Relaxed structures: Fd-3m Ge(100) on P63/mmc CuAlO2(10-10)

4 cells of Ge(100) on 2 of CuAlO2(10-10), with [001] along [1-210]; the film is strained by +0.2% and −0.2% in the plane and +0.1% along its normal. The learned potential PET-MAD placed the film on the substrate, for up to three pairs of terminations. DFT then relaxed up to 6 Å on each side of the interface, with the rest of the substrate held and the rest of the film rigid, and the same atoms of each slab alone.

The interface (Al32Cu32Ge64H8O64), relaxed in r2SCAN+rVV10:
200
Lattice="5.667 0 0 0 11.297 0 0 0 56" pbc="T T F"
O 0 0.961 6.685
O 2.833 0.961 6.685
Cu 0 2.819 6.656
Cu 2.834 2.819 6.656
O 2.831 4.678 6.686
O 5.665 4.678 6.686
Al 1.416 0.203 7.503
Al 4.25 0.203 7.503
Al 1.415 5.437 7.502
Al 4.249 5.437 7.502
O 2.831 6.596 8.212
O 5.665 6.596 8.212
O 2.833 10.343 8.215
O 5.666 10.343 8.215
Cu 2.831 8.469 8.313
Cu 5.665 8.469 8.313
O 1.417 0.965 9.191
O 4.251 0.965 9.191
Cu 1.416 2.822 9.188
Cu 4.249 2.822 9.188
O 1.416 4.679 9.191
O 4.249 4.679 9.191
Al 2.833 5.67 9.949
Al 5.666 5.67 9.949
Al 0 11.273 9.95
Al 2.833 11.273 9.95
O 1.416 6.624 10.762
O 4.25 6.624 10.762
Cu 1.418 8.472 10.754
Cu 4.251 8.472 10.754
O 1.417 10.319 10.763
O 4.251 10.319 10.763
O 0 0.956 11.595
O 2.834 0.956 11.595
Cu 0.001 2.824 11.591
Cu 2.834 2.824 11.591
O 2.833 4.691 11.594
O 5.666 4.691 11.594
Al 1.417 0 12.411
Al 4.25 0 12.411
Al 1.417 5.649 12.411
Al 4.25 5.649 12.411
O 0 6.611 13.229
O 2.834 6.611 13.229
Cu 0 8.473 13.229
Cu 2.834 8.473 13.229
O 0 10.334 13.229
O 2.834 10.334 13.229
O 1.417 0.963 14.047
O 4.25 0.963 14.047
Cu 1.417 2.824 14.047
Cu 4.25 2.824 14.047
O 1.417 4.686 14.047
O 4.25 4.686 14.047
Al 0 0 14.865
Al 2.834 0 14.865
Al 0 5.649 14.865
Al 2.834 5.649 14.865
O 1.417 6.611 15.683
O 4.25 6.611 15.683
Cu 1.417 8.473 15.683
Cu 4.25 8.473 15.683
O 1.417 10.334 15.683
O 4.25 10.334 15.683
O 0 0.963 16.501
O 2.834 0.963 16.501
Cu 0 2.824 16.501
Cu 2.834 2.824 16.501
O 0 4.686 16.501
O 2.834 4.686 16.501
Al 1.417 0 17.319
Al 4.25 0 17.319
Al 1.417 5.649 17.319
Al 4.25 5.649 17.319
O 0 6.611 18.137
O 2.834 6.611 18.137
Cu 0 8.473 18.137
Cu 2.834 8.473 18.137
O 0 10.334 18.137
O 2.834 10.334 18.137
O 1.417 0.963 18.955
O 4.25 0.963 18.955
Cu 1.417 2.824 18.955
Cu 4.25 2.824 18.955
O 1.417 4.686 18.955
O 4.25 4.686 18.955
Al 0 0 19.773
Al 2.834 0 19.773
Al 0 5.649 19.773
Al 2.834 5.649 19.773
O 1.414 6.606 20.605
O 4.239 6.605 20.606
Cu 1.415 8.469 20.583
Cu 4.25 8.469 20.583
O 1.418 10.329 20.58
O 4.26 10.328 20.576
O 0.009 0.967 21.411
O 2.849 0.959 21.411
Cu 0.001 2.821 21.439
Cu 2.831 2.812 21.433
O 2.816 4.671 21.426
O 5.656 4.681 21.429
Al 4.276 -0.001 22.224
Al 1.403 5.624 22.247
Al 4.222 5.622 22.236
Al 1.425 11.293 22.224
O 2.865 10.275 22.949
O 5.645 6.625 23.027
Cu 2.837 8.42 22.997
Cu 5.661 8.484 23.011
O 0.009 10.331 23.017
O 2.799 6.565 23.091
O 1.481 0.924 23.871
O 4.254 0.924 23.936
Cu 1.421 2.794 23.899
Cu 4.239 2.782 23.891
O 4.25 4.653 23.902
O 1.353 4.682 23.962
Al 5.586 5.755 24.639
Al 2.867 11.088 24.599
Al 2.823 5.592 24.77
Al 0.037 11.228 24.758
Cu 1.429 8.429 25.34
O 1.458 10.244 25.341
O 4.201 6.541 25.507
Cu 4.214 8.436 25.53
O 4.258 10.297 25.46
O 1.317 6.519 25.603
Ge 2.821 3.363 26.84
Ge 0.825 1.505 26.933
Ge 1.172 6.975 27.559
Ge 2.804 8.963 27.575
Ge 4.683 2.445 28.363
Ge 1.814 11.046 28.481
Ge 2.064 4.958 28.605
Ge 4.813 7.979 28.587
Ge 3.419 0.958 29.886
Ge 0.405 3.769 29.937
Ge 3.424 6.488 30.004
Ge 0.516 9.508 29.962
Ge 1.928 2.354 31.308
Ge 1.956 8.005 31.33
Ge 4.747 10.866 31.396
Ge 4.813 5.157 31.453
Ge 0.527 0.949 32.785
Ge 3.36 3.773 32.785
Ge 0.527 6.598 32.785
Ge 3.36 9.422 32.785
Ge 4.777 2.361 34.201
Ge 1.944 5.185 34.201
Ge 4.777 8.01 34.201
Ge 1.944 10.834 34.201
Ge 3.36 0.949 35.616
Ge 0.527 3.773 35.616
Ge 3.36 6.598 35.616
Ge 0.527 9.422 35.616
Ge 1.944 2.361 37.032
Ge 4.777 5.185 37.032
Ge 1.944 8.01 37.032
Ge 4.777 10.834 37.032
Ge 0.527 0.949 38.447
Ge 3.36 3.773 38.447
Ge 0.527 6.598 38.447
Ge 3.36 9.422 38.447
Ge 4.777 2.361 39.862
Ge 1.944 5.185 39.862
Ge 4.777 8.01 39.862
Ge 1.944 10.834 39.862
Ge 3.36 0.949 41.278
Ge 0.527 3.773 41.278
Ge 3.36 6.598 41.278
Ge 0.527 9.422 41.278
Ge 1.944 2.361 42.693
Ge 4.777 5.185 42.693
Ge 1.944 8.01 42.693
Ge 4.777 10.834 42.693
Ge 0.527 0.95 44.108
Ge 3.36 3.775 44.108
Ge 0.527 6.599 44.108
Ge 3.36 9.423 44.108
Ge 4.78 2.365 45.53
Ge 1.947 5.189 45.53
Ge 4.78 8.013 45.53
Ge 1.947 10.837 45.53
Ge 3.361 0.954 46.938
Ge 0.527 3.779 46.938
Ge 3.361 6.603 46.938
Ge 0.527 9.427 46.938
Ge 1.955 2.377 48.316
Ge 4.789 5.201 48.316
Ge 1.955 8.026 48.316
Ge 4.789 10.85 48.316
H 5.638 0.409 49.238
H 2.805 3.234 49.238
H 5.638 6.058 49.238
H 2.805 8.882 49.238
H 1.129 1.54 49.276
H 3.962 4.364 49.276
H 1.129 7.188 49.276
H 3.962 10.012 49.276

The strained slab of Fd-3m Ge(100) alone (Ge64H8), relaxed in r2SCAN+rVV10:
72
Lattice="5.667 0 0 0 11.297 0 0 0 35.84" pbc="T T F"
Ge 3.757 4.144 6.744
Ge 3.755 9.793 6.743
Ge 5.48 0.213 7.553
Ge 5.481 5.863 7.552
Ge 4.694 2.405 8.346
Ge 2.011 5.085 8.34
Ge 4.694 8.055 8.345
Ge 2.011 10.733 8.339
Ge 3.267 0.963 9.812
Ge 0.55 3.674 9.81
Ge 3.268 6.613 9.812
Ge 0.55 9.323 9.81
Ge 4.755 5.155 11.184
Ge 4.755 10.804 11.184
Ge 1.928 2.339 11.295
Ge 1.928 7.987 11.296
Ge 0.508 0.921 12.655
Ge 3.341 3.745 12.655
Ge 0.508 6.569 12.655
Ge 3.341 9.394 12.655
Ge 4.758 2.333 14.071
Ge 1.925 5.157 14.071
Ge 4.758 7.981 14.071
Ge 1.925 10.806 14.071
Ge 3.341 0.921 15.486
Ge 0.508 3.745 15.486
Ge 3.341 6.569 15.486
Ge 0.508 9.394 15.486
Ge 1.925 2.333 16.901
Ge 4.758 5.157 16.901
Ge 1.925 7.981 16.901
Ge 4.758 10.806 16.901
Ge 0.508 0.921 18.317
Ge 3.341 3.745 18.317
Ge 0.508 6.569 18.317
Ge 3.341 9.394 18.317
Ge 4.758 2.333 19.732
Ge 1.925 5.157 19.732
Ge 4.758 7.981 19.732
Ge 1.925 10.806 19.732
Ge 3.341 0.921 21.148
Ge 0.508 3.745 21.148
Ge 3.341 6.569 21.148
Ge 0.508 9.394 21.148
Ge 1.925 2.333 22.563
Ge 4.758 5.157 22.563
Ge 1.925 7.981 22.563
Ge 4.758 10.806 22.563
Ge 0.508 0.922 23.978
Ge 3.341 3.746 23.978
Ge 0.508 6.571 23.978
Ge 3.341 9.395 23.978
Ge 4.761 2.336 25.4
Ge 1.927 5.161 25.4
Ge 4.761 7.985 25.4
Ge 1.927 10.809 25.4
Ge 3.341 0.926 26.808
Ge 0.508 3.751 26.808
Ge 3.341 6.575 26.808
Ge 0.508 9.399 26.808
Ge 1.936 2.349 28.186
Ge 4.77 5.173 28.186
Ge 1.936 7.997 28.186
Ge 4.77 10.822 28.186
H 5.619 0.381 29.108
H 1.11 1.511 29.146
H 2.786 3.205 29.108
H 3.943 4.336 29.146
H 5.619 6.03 29.108
H 1.11 7.16 29.146
H 2.786 8.854 29.108
H 3.943 9.984 29.146
